Relaxed structures from a DFT study of these cases:
- W on In's site with added H near the interface of amorphous HfO2 on amorphous In3GaZn2O8
- W on In's site near the interface of amorphous HfO2 on amorphous In3GaZn2O8

They can include metastable forms and reference structures, such as a clean host or a free molecule. Learned potentials proposed many of the starting structures, and made any amorphous part.

A periodic cell (Ga10HHf40In29O160WZn20, charge +1, net moment 1 μB), relaxed in HSE06:
261
Lattice="11 0 0 0 11 0 0 0 26.6804" pbc="T T T"
In 1.723 9.239 0.239
O 4.348 5.79 0.325
O 5.05 0.05 0.517
O 3.478 8.289 0.711
Ga 0.829 4.08 0.759
O 10.512 5.402 0.931
In 9.652 1.817 0.965
Zn 5.073 1.901 1.102
O 0.418 7.793 1.124
O 7.039 5.309 1.428
Zn 6.9 7.384 1.405
O 7.411 9.681 1.464
O 8.853 7.362 1.552
In 1.927 0.96 1.842
In 9.58 9.413 1.783
O 0.667 10.252 1.84
O 0.603 2.585 1.917
In 4.868 9.523 1.926
O 1.945 5.08 1.959
In 3.659 6.541 2.104
Zn 7.2 0.429 2.274
O 3.561 2.17 2.42
Zn 5.935 4.136 2.432
In 8.901 5.28 2.36
Ga 0.732 6.462 2.407
O 9.21 0.422 2.506
O 6.445 2.291 2.519
O 9.173 3.218 2.796
O 5.386 7.636 2.759
O 3.106 10.429 2.839
Zn 3.014 3.832 3.252
O 2.112 7.379 3.272
O 4.607 5.043 3.437
O 5.748 10.71 3.543
In 1.484 9.288 3.575
O 10.489 5.993 3.665
Zn 4.173 0.84 3.822
O 10.218 9.092 3.859
Zn 7.765 2.415 3.975
In 10.987 3.333 4.019
O 7.894 5.636 4.252
O 0.574 1.287 4.362
In 9.901 0.075 4.563
In 5.765 6.574 4.647
O 1.828 4.015 4.728
In 9.236 7.394 4.694
O 7.273 8.087 4.928
O 7.978 0.66 4.986
In 6.591 9.93 5.302
O 3.431 1.307 5.493
O 3.793 6.899 5.625
O 1.823 9.501 5.59
O 7.058 3.08 5.692
O 9.789 3.704 5.666
Ga 8.087 4.644 5.846
In 1.491 0.972 6.234
In 2.558 5.26 6.197
O 6.289 5.486 6.336
Ga 3.253 8.505 6.305
O 4.694 9.686 6.317
O 9.956 7.871 6.586
O 10.614 10.896 6.576
Zn 5.461 3.592 6.799
Ga 4.23 0.399 6.88
In 7.568 1.407 6.978
Zn 0.45 9.06 7.051
O 7.31 10.347 7.227
O 5.51 1.579 7.415
O 3.808 4.252 7.458
O 8.752 5.295 7.503
O 0.99 5.409 7.508
In 10.553 3.884 7.674
O 2.727 0.226 7.916
O 0.814 2.138 7.922
O 2.336 8.171 7.881
Ga 9.191 7.009 7.967
O 9.039 2.284 8.079
Zn 6.546 5.938 8.161
In 10.273 0.553 8.555
O 6.307 4.104 8.837
O 7.533 7.49 8.787
Zn 1.473 6.666 8.927
O 0.408 9.729 8.996
In 6.915 9.581 9.074
Zn 5.373 1.274 9.418
Zn 2.119 1.823 9.356
O 10.456 7.046 9.361
In 2.594 9.687 9.44
In 4.281 4.403 9.493
O 7.231 1.311 9.744
O 8.896 10.056 9.69
O 4.948 10.359 9.664
In 7.997 3.347 9.771
O 10.009 4.208 9.797
H 4.034 8.202 9.78
O 3.947 2.413 9.894
O 5.151 6.349 10.069
O 2.735 5.674 10.219
Ga 10.251 8.848 10.216
O 10.361 1.132 10.528
O 1.864 7.943 10.717
O 2.362 0.3 10.763
Ga 9.773 5.864 10.792
O 1.619 2.898 11.139
In 6.98 7.038 11.071
W 3.744 7.22 11.143
In 8.427 0.574 11.249
O 7.984 5.244 11.172
O 6.66 9.067 11.174
O 9.106 7.638 11.32
In 10.592 2.962 11.594
Ga 5.176 10.095 11.612
Zn 0.738 0.306 11.779
O 8.502 2.684 11.8
In 3.569 1.865 11.933
O 10.861 9.528 11.948
O 3.735 8.947 11.977
O 4.003 4.002 12.14
In 2.014 4.723 12.056
O 10.88 5.216 12.147
O 5.456 0.857 12.237
O 5.306 6.767 12.527
In 1.371 8.287 12.789
Zn 8.01 4.191 12.925
O 2.682 6.57 12.992
O 8.152 10.661 13.048
O 10.877 1.432 13.134
In 9.14 8.754 13.101
Ga 4.892 5.09 13.284
O 2.663 0.972 13.579
O 6.351 4.144 13.804
O 10.725 7.467 13.821
O 5.309 9.88 13.769
O 1.227 3.905 13.917
O 7.724 7.614 14.004
Zn 5.879 8.041 14
Hf 6.402 0.455 14.262
Zn 3.425 10.331 14.343
O 9.199 4.553 14.405
Hf 10.965 5.542 14.358
Zn 9.821 0.705 14.69
Hf 1.222 1.998 14.677
O 2.261 8.726 14.65
O 4.293 5.317 15.028
O 5.213 1.934 15.11
O 8.114 0.456 15.401
Hf 3.159 7.027 15.425
O 0.524 10.927 15.387
O 10.471 2.426 15.635
Zn 8.267 6.703 15.573
O 4.928 7.99 15.697
Hf 5.814 3.91 15.789
O 1.482 5.928 15.77
O 2.472 2.358 16.23
O 10.003 5.939 16.222
O 5.916 10.811 16.232
O 3.155 10.693 16.292
O 7.483 2.812 16.373
Hf 9.272 3.837 16.433
O 6.926 5.47 16.398
Hf 1.392 9.742 16.702
Hf 4.353 1.21 16.869
O 7.672 7.968 17.04
Hf 5.843 8.959 17.228
Hf 7.795 0.924 17.33
O 4.648 3.406 17.349
O 2.51 7.819 17.266
O 10.822 8.287 17.376
O 0.16 4.125 17.574
Hf 0.638 6.392 17.618
O 9.487 10.704 17.673
Hf 2.046 3.322 17.906
O 9.267 2.11 18.218
O 8.656 4.676 18.195
O 5.961 1.293 18.345
Hf 9.07 8.822 18.344
Hf 7.097 6.033 18.36
O 5.346 7.42 18.451
O 4.518 9.922 18.54
O 7.244 10.038 18.541
O 1.306 10.694 18.476
O 3.377 1.891 18.684
O 2.188 5.201 18.687
O 0.914 2.16 19.12
Hf 10.504 0.592 19.229
O 5.996 4.819 19.327
Hf 10.069 3.706 19.427
Hf 3.662 8.176 19.438
Hf 5.254 3.011 19.463
O 10.707 5.906 19.488
O 8.368 7.211 19.493
O 1.551 7.759 19.776
O 10.045 9.51 19.993
Hf 5.912 10.726 20.049
Hf 2.512 0.705 20.111
O 6.839 2.459 20.524
Hf 1.553 5.811 20.625
O 3.657 6.56 20.65
O 4.528 1.061 20.739
O 9.842 1.973 20.688
O 8.722 4.527 20.712
O 2.735 9.751 20.766
O 5.08 9.048 20.921
O 0.646 0.218 21.001
O 0.494 4.024 21.025
Hf 9.321 6.362 21.137
O 4.31 3.709 21.157
Hf 0.725 9.101 21.201
O 7.335 10.656 21.397
O 2.309 1.956 21.726
O 0.125 7 21.874
Hf 7.511 3.511 22.003
Hf 0.322 2.178 22.076
O 8.063 7.62 22.099
Hf 4.408 5.511 22.242
O 6.426 5.226 22.393
O 2.272 5.656 22.526
Hf 3.909 9.165 22.619
Hf 4.168 2.177 22.662
Hf 8.225 9.533 22.669
O 1.975 8.581 22.834
O 10.24 9.417 22.796
O 4.216 0.064 23.125
O 8.876 5.366 23.066
O 6.21 2.382 23.261
O 8.917 2.628 23.276
O 4.798 7.391 23.276
O 4.049 4.071 23.645
O 0.603 0.701 23.709
O 0.436 3.278 23.815
Hf 7.288 6.593 23.801
Hf 1.359 6.876 23.819
O 8.631 10.92 24.249
O 7.298 8.65 24.268
O 3.223 1.856 24.566
Hf 9.724 4.238 24.56
Hf 7.555 1.714 24.668
Hf 10.527 10.27 24.685
O 3.765 9.225 24.85
O 6.156 0.207 24.932
O 10.953 5.925 24.917
O 5.778 5.828 25.003
O 2.82 6.32 25.043
Hf 1.172 1.931 25.242
O 0.594 8.52 25.236
Hf 4.145 0.145 25.258
O 8.041 3.521 25.474
O 8.444 6.243 25.474
Hf 3.848 4.351 25.612
Hf 4.503 7.405 25.582
Hf 7.309 9.907 26.066
O 10.855 0.602 26.179
O 10.597 3.141 26.212
O 9.311 9.168 26.218
O 2.168 3.515 26.294
Zn 6.765 4.694 26.303
O 5.273 3.212 26.41
Hf 10.041 7.125 26.369
O 2.381 0.296 26.472
O 7.966 0.974 26.63
O 6.046 8.324 26.557

A periodic cell (Ga10HHf40In29O160WZn20, net moment 2 μB), relaxed in HSE06:
261
Lattice="11 0 0 0 11 0 0 0 26.6804" pbc="T T T"
In 1.723 9.237 0.236
O 4.345 5.789 0.325
O 5.048 0.047 0.51
O 3.478 8.288 0.707
Ga 0.828 4.08 0.759
O 10.509 5.403 0.932
In 9.645 1.818 0.967
Zn 5.097 1.895 1.109
O 0.415 7.793 1.121
O 7.04 5.303 1.434
Zn 6.895 7.378 1.408
O 8.847 7.362 1.547
O 7.404 9.695 1.471
In 1.935 0.959 1.837
In 9.578 9.412 1.785
O 0.669 10.252 1.83
O 0.61 2.581 1.916
In 4.875 9.523 1.925
O 1.944 5.081 1.957
In 3.66 6.54 2.106
Zn 7.21 0.42 2.342
O 3.571 2.167 2.42
In 8.902 5.281 2.371
Ga 0.73 6.464 2.407
O 9.217 0.419 2.51
O 6.457 2.289 2.536
Zn 5.946 4.133 2.456
O 9.179 3.216 2.781
O 5.384 7.634 2.757
O 3.109 10.428 2.83
Zn 3.02 3.83 3.25
O 2.111 7.386 3.264
O 4.609 5.045 3.44
In 1.481 9.294 3.571
O 5.74 10.702 3.559
O 10.483 6.005 3.664
Zn 4.167 0.836 3.833
O 10.216 9.09 3.855
Zn 7.784 2.449 4.003
In 10.997 3.307 4.023
O 7.885 5.626 4.262
O 0.582 1.261 4.36
In 9.896 0.067 4.578
O 1.835 4.013 4.721
In 5.766 6.576 4.664
In 9.233 7.394 4.705
O 7.274 8.1 4.889
O 7.973 0.671 4.982
In 6.586 9.927 5.324
O 3.433 1.283 5.508
O 9.767 3.663 5.639
O 3.791 6.895 5.619
O 1.823 9.514 5.579
O 7.042 3.098 5.713
Ga 8.072 4.658 5.883
In 1.496 0.917 6.239
In 2.577 5.239 6.211
Ga 3.233 8.495 6.307
O 4.691 9.662 6.33
O 6.311 5.541 6.382
O 9.929 7.866 6.595
O 10.608 10.869 6.579
Ga 4.234 0.379 6.902
Zn 5.484 3.605 6.881
In 7.567 1.412 6.988
Zn 0.446 9.024 7.072
O 7.319 10.348 7.233
O 5.511 1.565 7.418
O 3.831 4.292 7.505
O 8.808 5.262 7.5
O 0.981 5.385 7.476
In 10.557 3.864 7.657
O 2.259 8.144 7.843
O 2.728 0.18 7.92
O 0.826 2.116 7.909
Ga 9.16 6.987 7.973
O 9.056 2.275 8.069
Zn 6.338 6.017 8.231
In 10.276 0.542 8.559
O 6.311 4.082 8.824
O 7.525 7.498 8.775
Zn 1.46 6.614 8.922
O 0.407 9.731 9.007
In 6.926 9.579 9.092
Zn 5.396 1.285 9.432
Zn 2.115 1.818 9.356
O 10.449 7.04 9.352
In 2.591 9.659 9.46
In 4.283 4.403 9.579
O 7.254 1.333 9.738
H 3.991 8.209 9.671
O 8.903 10.06 9.702
O 4.981 10.376 9.664
In 8.01 3.373 9.763
O 10.025 4.207 9.799
O 3.945 2.397 9.886
O 5.196 6.335 9.975
O 2.682 5.65 10.213
Ga 10.262 8.839 10.226
O 10.371 1.146 10.524
O 2.349 0.31 10.745
O 1.806 7.957 10.74
Ga 9.779 5.871 10.793
In 6.948 7.03 11.063
W 3.69 7.288 11.1
In 8.438 0.591 11.247
O 1.636 2.902 11.158
O 7.992 5.252 11.168
O 6.658 9.067 11.197
O 9.104 7.642 11.317
In 10.609 2.976 11.593
Ga 5.152 10.082 11.61
Zn 0.735 0.308 11.772
O 8.518 2.696 11.801
In 3.562 1.855 11.925
O 10.852 9.54 11.963
O 4.029 4.004 12.101
In 2.035 4.749 12.059
O 3.678 9.045 12.087
O 5.451 0.845 12.244
O 10.884 5.223 12.152
O 5.298 6.787 12.518
In 1.385 8.322 12.815
Zn 8.037 4.207 12.92
O 8.165 10.682 13.046
O 10.885 1.438 13.134
O 2.604 6.555 13.138
In 9.132 8.758 13.095
Ga 4.915 5.107 13.237
O 2.673 0.971 13.583
O 6.367 4.149 13.778
O 10.723 7.484 13.836
O 5.363 9.882 13.827
O 1.239 3.904 13.917
O 7.728 7.623 14.016
Zn 5.872 8.025 13.985
Hf 6.425 0.461 14.251
Zn 3.45 10.302 14.293
O 9.22 4.575 14.405
Hf 10.995 5.56 14.356
Zn 9.83 0.713 14.683
Hf 1.234 2.002 14.669
O 2.235 8.744 14.706
O 4.312 5.297 14.996
O 5.221 1.942 15.1
O 8.133 0.442 15.403
Hf 3.151 6.988 15.371
O 0.529 10.941 15.394
O 10.48 2.435 15.635
Zn 8.289 6.704 15.566
O 4.91 7.97 15.691
Hf 5.825 3.911 15.758
O 1.496 5.898 15.811
O 2.481 2.374 16.229
O 10.021 5.947 16.231
O 3.177 10.707 16.273
O 5.941 10.837 16.257
O 7.499 2.809 16.356
Hf 9.283 3.845 16.425
O 6.941 5.466 16.386
Hf 1.423 9.74 16.671
Hf 4.365 1.224 16.855
O 7.665 7.967 17.035
Hf 5.831 8.958 17.203
Hf 7.791 0.92 17.322
O 4.681 3.41 17.341
O 2.513 7.809 17.28
O 10.822 8.296 17.374
O 0.153 4.121 17.59
Hf 0.652 6.415 17.632
O 9.481 10.701 17.675
Hf 2.034 3.325 17.904
O 9.27 2.103 18.223
O 8.648 4.668 18.197
Hf 7.093 6.033 18.346
Hf 9.065 8.821 18.334
O 5.964 1.297 18.355
O 5.344 7.421 18.441
O 4.51 9.915 18.533
O 7.239 10.028 18.542
O 1.318 10.691 18.469
O 3.382 1.907 18.681
O 2.192 5.192 18.706
O 0.917 2.152 19.122
Hf 10.509 0.584 19.218
O 5.993 4.832 19.333
Hf 10.06 3.698 19.425
Hf 3.643 8.165 19.402
Hf 5.256 3.017 19.452
O 10.703 5.9 19.496
O 8.365 7.207 19.487
O 1.53 7.745 19.766
O 10.042 9.503 19.99
Hf 5.91 10.715 20.038
Hf 2.514 0.697 20.091
O 6.837 2.473 20.527
Hf 1.546 5.802 20.628
O 4.528 1.056 20.733
O 9.844 1.961 20.688
O 8.724 4.524 20.72
O 3.646 6.572 20.652
O 2.733 9.737 20.751
O 5.083 9.045 20.915
O 0.652 0.209 20.996
O 0.493 4.015 21.027
Hf 9.316 6.362 21.13
O 4.307 3.709 21.154
Hf 0.722 9.097 21.191
O 7.33 10.659 21.396
O 2.311 1.948 21.716
O 0.118 6.997 21.88
Hf 7.504 3.518 22.006
Hf 0.327 2.17 22.067
O 8.058 7.621 22.098
Hf 4.402 5.51 22.232
O 6.42 5.232 22.394
O 2.268 5.652 22.53
Hf 3.911 9.159 22.6
Hf 4.165 2.173 22.651
Hf 8.221 9.535 22.665
O 1.974 8.577 22.827
O 10.236 9.418 22.793
O 4.213 0.057 23.118
O 8.868 5.368 23.069
O 6.205 2.383 23.262
O 8.91 2.63 23.276
O 4.799 7.388 23.275
O 4.048 4.071 23.642
O 0.604 0.697 23.708
O 0.43 3.272 23.811
Hf 7.282 6.597 23.8
Hf 1.356 6.877 23.816
O 8.629 10.922 24.244
O 7.295 8.655 24.267
O 3.219 1.853 24.557
Hf 9.722 4.236 24.556
Hf 7.553 1.715 24.665
Hf 10.523 10.271 24.682
O 3.762 9.223 24.846
O 6.153 0.207 24.928
O 10.949 5.924 24.916
O 5.777 5.827 25.007
O 2.817 6.322 25.042
Hf 4.142 0.142 25.25
Hf 1.169 1.93 25.239
O 0.589 8.52 25.233
O 8.039 3.523 25.473
O 8.438 6.249 25.474
Hf 3.851 4.35 25.609
Hf 4.5 7.406 25.582
Hf 7.304 9.915 26.072
O 10.851 0.605 26.175
O 10.596 3.142 26.212
O 9.306 9.171 26.22
O 2.167 3.517 26.29
Zn 6.763 4.693 26.308
O 5.273 3.207 26.409
Hf 10.035 7.125 26.369
O 2.379 0.296 26.465
O 7.968 0.977 26.619
O 6.046 8.325 26.561
